Relaxed surfaces of NiMnAl2O6 (R3)

Miller indices refer to the conventional cell with roughly a = 4.9 Å, c = 13.1 Å. A slab's termination, or an adsorbate's site, needn't be the most stable one. Unless it was free, the lattice is the bulk crystal's, which may come from another functional.

A (01-12) slab (6 Al, 3 Mn, 3 Ni and 18 O atoms, net moment 3.4 μB), relaxed in r2SCAN+U with the first 10 atoms held:
30
Lattice="4.8595 0 0 0 5.2127 0 0 0 23.6184" pbc="T T F"
O 3.225 1.164 10.687
O 4.054 3.766 10.839
Mn 0 2.031 11.138
Al 2.43 4.605 11.118
O 0.892 0.472 11.77
O 1.43 3.184 11.751
Al 0 4.241 12.55
Ni 2.43 1.657 12.564
O 4.235 2.434 12.926
O 3.172 4.943 12.931
O 0.806 3.305 7.162
O 1.536 0.74 7.265
Mn 2.269 4.267 7.618
Al 0.065 1.68 7.72
O 3.827 0.236 8.091
O 3.326 2.705 8.141
Al 2.451 1.279 8.958
Ni 4.808 3.939 8.985
O 0.77 1.994 9.413
O 1.765 4.713 9.404
O 0.77 4.14 14.223
O 1.599 1.495 14.317
Al 4.837 2.356 14.714
Mn 2.398 4.985 14.722
O 3.835 0.939 15.417
O 3.313 3.428 15.402
Al 2.281 1.981 15.966
Ni 0.052 4.572 16.11
O 1.762 0.231 16.428
O 0.759 2.763 16.399

A (0001) slab (6 Al, 3 Mn, 3 Ni and 18 O atoms, net moment 3 μB), relaxed in r2SCAN+U with the first 12 atoms held:
30
Lattice="4.8595 0 0 -2.4297 4.2084 0 0 0 26.9956" pbc="T T F"
Al 0 0 11.069
Al 0 2.806 11.533
O 3.322 0.031 12.33
O 0.795 1.316 12.33
O 3.172 2.861 12.33
Mn 2.43 1.403 13.303
Ni 0 0 13.756
O 1.805 0.113 14.606
O 3.859 1.507 14.606
O 1.625 2.589 14.606
Al 0 2.806 15.462
Al 2.43 1.403 15.927
Al 0 0 7.909
O 0.819 1.494 7.924
O -1.545 2.752 7.924
O 0.726 4.171 7.924
Mn 0 2.806 8.915
Ni 2.43 1.403 9.168
O -0.64 1.49 10.195
O 1.459 2.91 10.195
O -0.82 4.017 10.195
O 0.781 1.442 16.77
O -1.572 2.811 16.77
O 0.79 4.164 16.77
Mn 0 0 17.856
Ni 0 2.806 18.093
O 1.462 0.014 19.02
O 4.116 1.259 19.02
Al 2.43 1.403 19.017
O 1.711 2.935 19.02

A (10-14) slab (8 Al, 4 Mn, 4 Ni and 24 O atoms, net moment 4 μB), relaxed in r2SCAN+U with the first 18 atoms held:
40
Lattice="4.8595 0 0 0 7.1265 0 0 0 24.5498" pbc="T T F"
O 1.805 2.805 10.486
O 3.172 6.364 10.584
Mn 2.43 0.986 10.716
Al 2.43 4.526 10.746
Ni 0 2.37 11.225
Al 0 5.917 11.245
O 0.795 0.454 11.536
O 4.054 4.169 11.554
O 1.43 5.02 12.221
O 3.322 1.466 12.329
O 4.235 6.118 13.081
O 0.742 2.551 13.178
Al 0 0.713 13.34
Mn 0 4.3 13.311
Al 2.43 2.104 13.84
Ni 2.43 5.683 13.819
O 1.625 0.356 14.149
O 3.225 3.768 14.131
O 3.413 1.946 7.204
O 4.329 6.553 7.834
O 0.719 3.029 7.945
Al 4.766 1.215 8.188
Mn 0.022 4.768 8.215
Al 2.389 2.601 8.584
Ni 2.537 6.227 8.669
O 1.625 0.845 8.849
O 3.09 4.281 8.832
O 3.846 1.691 9.683
O 0.967 5.348 9.763
O 3.878 1.199 14.845
O 0.922 4.785 14.862
O 1.864 2.304 15.804
Mn 2.401 0.418 15.931
Al 2.583 3.997 16.005
O 3.232 5.828 15.955
Ni 0.041 1.911 16.389
Al 0.114 5.345 16.423
O 0.781 7.083 16.723
O 4.181 3.659 16.754
O 1.492 4.593 17.377

A (11-23) slab (10 Al, 5 Mn, 5 Ni and 30 O atoms, net moment 7 μB), relaxed in r2SCAN+U with the first 19 atoms held:
50
Lattice="5.2127 0 0 2.2651 8.1063 0 0 0 24.8265" pbc="T T F"
O 4.699 5.861 10.838
O 3.184 0.792 11.009
Mn 2.031 2.346 11.083
O 3.766 3.2 11.167
O 0.472 1.267 11.261
O 1.995 6.815 11.308
Ni 3.922 7.643 11.302
O 1.164 4.013 11.392
Al 4.605 4.539 12.128
Al 4.241 1.728 12.352
O 2.434 2.125 12.964
O 3.184 5.162 13.135
Mn 2.031 6.715 13.209
O 3.766 7.57 13.293
O 4.943 3.078 13.434
Ni 1.657 3.907 13.428
O 5.684 5.636 13.388
O 4.111 0.276 13.519
Al 2.34 0.803 14.254
O 1.425 2.556 6.912
Al 1.568 3.843 8.055
Al 1.049 1.37 8.157
O 4.602 1.539 8.682
O 5.317 4.551 8.674
Mn 4.284 6.204 8.834
O 2.668 5.005 8.88
O 5.996 6.951 9.008
O 3.382 7.864 8.953
Ni 3.918 3.256 9.183
O 1.976 2.493 9.263
Al 4.536 0.213 9.895
Al 6.428 5.539 10.212
Al 4.229 6.058 14.46
O 2.439 6.492 15.159
O 0.951 1.381 15.35
Mn 5.031 2.984 15.355
O 1.519 3.828 15.389
Ni 4.613 0.191 15.483
O 3.458 1.855 15.504
O 5.002 7.41 15.517
O 4.155 4.62 15.585
Al 2.211 5.138 16.501
Al 2.048 2.33 16.707
O 5.4 2.864 17.202
Mn 4.803 7.232 17.328
Ni 4.503 4.478 17.549
O 5.951 5.722 17.458
O 2.799 3.721 17.598
O 3.489 6.073 17.649
O 2.342 0.778 17.71
